Relaxed surfaces of CaCoN (P42/mmc)

Miller indices refer to the conventional cell with roughly a = 3.5 Å, c = 7.3 Å. A slab's termination, or an adsorbate's site, needn't be the most stable one. Unless it was free, the lattice is the bulk crystal's, which may come from another functional.

A (001) slab (8 Ca, 8 Co and 8 N atoms), relaxed in r2SCAN:
24
Lattice="5.025 0 0 0 5.025 0 0 0 29.1689" pbc="T T F"
Ca 2.512 2.512 7.781
Co 2.512 0 9.265
N 1.309 1.309 9.338
Co 0 2.512 9.265
N 3.716 3.716 9.338
Ca 0 0 10.959
Ca 2.512 2.512 11.118
Co 2.512 0 12.823
N 3.775 1.25 12.815
Co 0 2.512 12.823
N 1.25 3.775 12.815
Ca 0 0 14.576
Ca 2.512 2.512 14.592
Co 2.512 0 16.346
Co 0 2.512 16.346
N 1.262 1.262 16.353
N 3.763 3.763 16.353
Ca 0 0 18.051
Ca 2.512 2.512 18.209
N 3.822 1.203 19.831
N 1.203 3.822 19.831
Co 2.512 0 19.904
Co 0 2.512 19.904
Ca 0 0 21.387

A (001) slab (8 Ca, 8 Co and 8 N atoms), relaxed in r2SCAN with the first 12 atoms held:
24
Lattice="5.025 0 0 0 5.025 0 0 0 27.4003" pbc="T T F"
Ca 0 0 11.047
Ca 2.512 2.512 11.047
Co 2.512 0 12.816
N 3.769 1.256 12.816
Co 0 2.512 12.816
N 1.256 3.769 12.816
Ca 0 0 14.584
Ca 2.512 2.512 14.584
Co 2.512 0 16.353
N 1.256 1.256 16.353
Co 0 2.512 16.353
N 3.769 3.769 16.353
Ca 0 0 7.591
Ca 2.512 2.512 7.591
Co 2.512 0 9.217
Co 0 2.512 9.217
N 1.256 1.256 9.253
N 3.769 3.769 9.253
Ca 0 0 18.142
Ca 2.512 2.512 18.142
N 3.769 1.256 19.791
N 1.256 3.769 19.791
Co 2.512 0 19.862
Co 0 2.512 19.862

A (101) slab (32 Ca, 32 Co and 32 N atoms), relaxed in r2SCAN:
96
Lattice="8.6774 0 0 2.8577 12.9666 0 0 0 27.7208" pbc="T T F"
Co 4.805 8.408 7.923
Co 3.623 10.945 7.911
Ca 4.448 1.991 8.446
Ca 3.055 5.199 8.433
Ca 10.24 8.474 8.354
Ca 8.693 11.733 8.431
Co 7.162 9.044 8.849
Co 5.661 12.264 8.838
N 6.465 10.677 8.944
N 2.236 0.976 8.973
Co 1.558 2.632 8.993
N 9.541 4.27 9.016
Co 8.829 5.896 8.991
N 3.704 7.497 9.03
N 8.044 7.504 8.974
N 10.878 10.724 9.01
N 6.435 0.934 9.129
N 5.045 4.177 9.15
Ca 7.253 3.24 9.719
Ca 8.68 0.129 9.754
Ca 5.908 6.398 9.784
Ca 4.352 9.737 10.182
Co 2.941 7.152 10.639
Co 10.131 10.374 10.615
Co 5.752 0.622 10.723
Co 4.337 3.885 10.744
Ca 2.877 1.298 11.421
Ca 8.677 7.755 11.403
Ca 1.426 4.511 11.456
Ca 7.198 11.022 11.472
N 0.709 0.311 12.215
Co 8.643 1.927 12.2
N 7.916 3.541 12.183
Co 7.207 5.165 12.214
N 2.192 6.813 12.22
N 6.498 6.794 12.247
N 9.382 10.026 12.189
N 5.009 0.3 12.316
N 3.584 3.552 12.333
Co 5.798 8.422 12.331
Co 4.32 11.672 12.322
N 5.089 10.062 12.392
Ca 10.074 12.302 12.965
Ca 5.746 2.583 13.063
Ca 4.326 5.818 13.062
Ca 2.846 9.038 13.123
Co 1.442 6.475 13.802
Co 8.666 9.704 13.796
Co 2.841 3.215 13.902
Co 7.152 12.953 13.907
Ca 1.437 0.652 14.581
Ca 8.634 3.872 14.642
Ca 7.215 7.107 14.641
Ca 5.744 10.355 14.739
N 10.729 12.595 15.311
Co 7.163 1.268 15.372
N 9.377 6.138 15.37
N 7.952 9.39 15.387
Co 2.821 10.985 15.381
N 2.092 2.877 15.484
N 6.462 2.896 15.457
Co 5.753 4.526 15.489
N 5.045 6.149 15.521
Co 4.317 7.763 15.504
N 3.574 9.379 15.489
N 6.436 12.631 15.514
Ca 2.857 5.179 16.248
Ca 8.62 11.635 16.231
Ca 4.284 1.935 16.3
Ca 10.084 8.393 16.283
Co 8.624 5.805 16.96
Co 7.208 9.068 16.98
Co 1.342 2.538 17.064
Co 5.688 12.283 17.089
Ca 11.466 12.92 17.521
Ca 7.053 3.292 17.92
Ca 4.281 9.562 17.95
Ca 5.708 6.451 17.984
N 7.915 5.514 18.553
N 6.525 8.756 18.574
N 0.579 2.193 18.673
N 4.917 2.186 18.729
Co 4.132 3.795 18.713
N 3.42 5.42 18.687
Co 2.725 7.059 18.71
N 2.047 8.715 18.73
N 4.941 11.933 18.694
N 9.353 11.98 18.76
Co 5.799 0.646 18.854
Co 10.157 10.394 18.865
Ca 2.72 1.216 19.35
Ca 1.228 4.491 19.27
Ca 8.513 7.699 19.257
Ca 7.125 10.924 19.272
Co 8.155 1.282 19.78
Co 3.518 11.711 19.792

A (102) slab (20 Ca, 20 Co and 20 N atoms), relaxed in r2SCAN:
60
Lattice="7.1064 0 0 0 10.0274 0 0 0 27.5541" pbc="T T F"
N 1.777 0.231 7.888
Ca 0.049 1.461 8.627
Ca 3.504 1.461 8.627
N 0 3.919 8.789
Co 1.777 3.944 8.806
N 3.553 3.919 8.789
Co 5.33 3.912 8.788
Ca 3.559 6.318 8.817
Ca 7.1 6.318 8.817
Co 1.777 8.841 8.797
Co 5.33 8.849 8.836
N 1.777 7.479 9.997
N 5.33 7.503 10.02
Co 5.33 1.229 11.138
N 0.001 1.251 11.179
Co 1.777 1.254 11.206
N 3.553 1.251 11.179
Ca 3.555 3.762 11.271
Ca 7.104 3.762 11.271
Co 1.777 6.256 11.285
Co 5.33 6.271 11.313
Ca 0.006 8.785 11.29
Ca 3.547 8.785 11.29
N 1.777 5.012 12.55
N 5.33 5.018 12.567
Ca 0.003 1.236 13.723
Ca 3.55 1.236 13.723
Co 1.777 3.732 13.777
Co 5.33 3.732 13.777
Ca 0.003 6.228 13.831
Ca 3.55 6.228 13.831
N 0 8.746 13.777
Co 1.777 8.746 13.777
N 3.553 8.746 13.777
Co 5.33 8.746 13.777
N 5.33 2.446 14.987
N 1.777 2.452 15.004
Co 5.33 1.193 16.241
Co 1.777 1.208 16.269
Ca 3.555 3.702 16.283
Ca 7.104 3.702 16.283
Co 1.777 6.21 16.348
Ca 0.006 8.707 16.264
Ca 3.547 8.707 16.264
N 0.001 6.213 16.375
N 3.553 6.213 16.375
Co 5.33 6.235 16.416
N 5.33 9.988 17.534
N 1.777 10.012 17.557
Ca 3.559 1.146 18.737
Ca 7.1 1.146 18.737
Co 1.777 3.52 18.748
Co 5.33 8.642 18.718
N 0 3.545 18.765
N 3.553 3.545 18.765
Co 5.33 3.552 18.766
Co 1.777 8.651 18.757
Ca 0.049 6.003 18.927
Ca 3.504 6.003 18.927
N 1.777 7.233 19.666
